Relaxed structures: Fm-3m Cu(111) on Fm-3m NaBr(100)

10 cells of Cu(111) on 3 of NaBr(100), with [1-21] along [011]; the film is strained by −1.0% and −4.7% in the plane and +1.8% along its normal. The learned potential PET-MAD placed the film on the substrate, for up to three pairs of terminations. DFT then relaxed up to 6 Å on each side of the interface, with the rest of the substrate held and the rest of the film rigid, and the same atoms of each slab alone.

The interface (Br21Cu60Na21), relaxed in r2SCAN+rVV10:
102
Lattice="4.165 0 0 0 12.4949 0 0 0 44.8" pbc="T T F"
Br 2.084 2.077 6.942
Br 2.084 6.242 6.942
Br 2.084 10.407 6.942
Na 0.003 4.162 7.071
Na 0.003 8.327 7.071
Na 0.003 12.492 7.071
Na 2.091 2.085 9.932
Na 2.091 6.25 9.932
Na 2.091 10.415 9.932
Br 0 4.162 9.97
Br 0 8.327 9.97
Br 0 12.492 9.97
Na 0 0 12.902
Br 2.083 2.083 12.902
Na 0 4.165 12.902
Br 2.083 6.247 12.902
Na 0 8.33 12.902
Br 2.083 10.412 12.902
Br 0 0 15.848
Na 2.083 2.083 15.848
Br 0 4.165 15.848
Na 2.083 6.247 15.848
Br 0 8.33 15.848
Na 2.083 10.412 15.848
Na 0 0 18.793
Br 2.083 2.083 18.793
Na 0 4.165 18.793
Br 2.083 6.247 18.793
Na 0 8.33 18.793
Br 2.083 10.412 18.793
Br 4.155 0.004 21.727
Na 2.073 2.083 21.7
Br 4.155 4.163 21.729
Na 2.073 6.251 21.694
Br 4.155 8.33 21.713
Na 2.073 10.411 21.692
Br 2.067 2.083 24.642
Br 2.067 6.263 24.616
Na 4.149 8.334 24.64
Br 2.067 10.402 24.61
Na 4.15 4.183 24.659
Na 4.149 12.477 24.658
Cu 2.051 2.058 27.453
Cu 2.052 7.057 27.5
Cu 2.052 9.553 27.507
Cu 4.131 0.803 27.631
Cu 4.131 3.312 27.629
Cu 2.054 4.556 27.566
Cu 4.131 5.803 27.603
Cu 4.131 8.306 27.641
Cu 4.132 10.807 27.601
Cu 2.054 12.055 27.563
Cu 1.44 0.818 29.631
Cu 1.439 3.297 29.632
Cu 1.435 5.812 29.639
Cu 1.442 8.305 29.627
Cu 1.435 10.799 29.64
Cu 3.504 2.058 29.663
Cu 3.508 4.561 29.672
Cu 3.505 7.05 29.665
Cu 3.506 9.561 29.666
Cu 3.508 12.05 29.672
Cu 2.912 0.808 31.744
Cu 0.83 2.058 31.729
Cu 2.912 3.308 31.744
Cu 0.832 4.556 31.724
Cu 2.911 5.807 31.749
Cu 0.831 7.059 31.727
Cu 2.912 8.306 31.741
Cu 0.831 9.553 31.727
Cu 2.911 10.805 31.749
Cu 0.832 12.056 31.725
Cu 0.178 0.809 33.834
Cu 2.261 2.058 33.834
Cu 0.178 3.308 33.834
Cu 2.261 4.557 33.834
Cu 0.178 5.807 33.834
Cu 2.261 7.056 33.834
Cu 0.178 8.306 33.834
Cu 2.261 9.555 33.834
Cu 0.178 10.805 33.834
Cu 2.261 12.054 33.834
Cu 1.596 0.804 35.895
Cu 3.678 2.053 35.895
Cu 1.596 3.303 35.895
Cu 3.678 4.552 35.895
Cu 1.596 5.802 35.895
Cu 3.678 7.051 35.895
Cu 1.596 8.301 35.895
Cu 3.678 9.55 35.895
Cu 1.596 10.8 35.895
Cu 3.678 12.049 35.895
Cu 3.016 0.803 37.961
Cu 0.934 2.053 37.961
Cu 3.016 3.302 37.961
Cu 0.934 4.551 37.961
Cu 3.016 5.801 37.961
Cu 0.934 7.05 37.961
Cu 3.016 8.3 37.961
Cu 0.934 9.549 37.961
Cu 3.016 10.799 37.961
Cu 0.934 12.048 37.961

The strained slab of Fm-3m Cu(111) alone (Cu60), relaxed in r2SCAN+rVV10:
60
Lattice="4.165 0 0 0 12.4949 0 0 0 24" pbc="T T F"
Cu 4.14 0.811 6.764
Cu 2.057 2.061 6.764
Cu 4.14 3.31 6.764
Cu 2.057 4.56 6.764
Cu 4.14 5.809 6.764
Cu 2.057 7.059 6.764
Cu 4.14 8.308 6.764
Cu 2.057 9.558 6.764
Cu 4.14 10.807 6.764
Cu 2.057 12.057 6.764
Cu 1.425 0.811 8.847
Cu 3.507 2.061 8.847
Cu 1.425 3.31 8.847
Cu 3.507 4.56 8.847
Cu 1.425 5.809 8.847
Cu 3.507 7.059 8.847
Cu 1.425 8.308 8.847
Cu 3.507 9.558 8.847
Cu 1.425 10.807 8.847
Cu 3.507 12.057 8.847
Cu 2.894 0.811 10.937
Cu 0.811 2.061 10.937
Cu 2.894 3.31 10.937
Cu 0.811 4.56 10.937
Cu 2.894 5.809 10.937
Cu 0.811 7.059 10.937
Cu 2.894 8.308 10.937
Cu 0.811 9.558 10.937
Cu 2.894 10.807 10.937
Cu 0.811 12.057 10.937
Cu 0.159 0.811 13.036
Cu 2.241 2.061 13.036
Cu 0.159 3.31 13.036
Cu 2.241 4.56 13.036
Cu 0.159 5.809 13.036
Cu 2.241 7.059 13.036
Cu 0.159 8.308 13.036
Cu 2.241 9.557 13.036
Cu 0.159 10.807 13.036
Cu 2.241 12.057 13.036
Cu 1.576 0.806 15.098
Cu 3.659 2.056 15.098
Cu 1.576 3.305 15.098
Cu 3.659 4.555 15.098
Cu 1.576 5.804 15.098
Cu 3.659 7.054 15.098
Cu 1.576 8.303 15.098
Cu 3.659 9.553 15.098
Cu 1.576 10.802 15.098
Cu 3.659 12.052 15.098
Cu 2.997 0.806 17.164
Cu 0.914 2.055 17.164
Cu 2.997 3.305 17.164
Cu 0.914 4.554 17.164
Cu 2.997 5.803 17.164
Cu 0.914 7.053 17.164
Cu 2.997 8.302 17.164
Cu 0.914 9.552 17.164
Cu 2.997 10.801 17.164
Cu 0.914 12.051 17.164
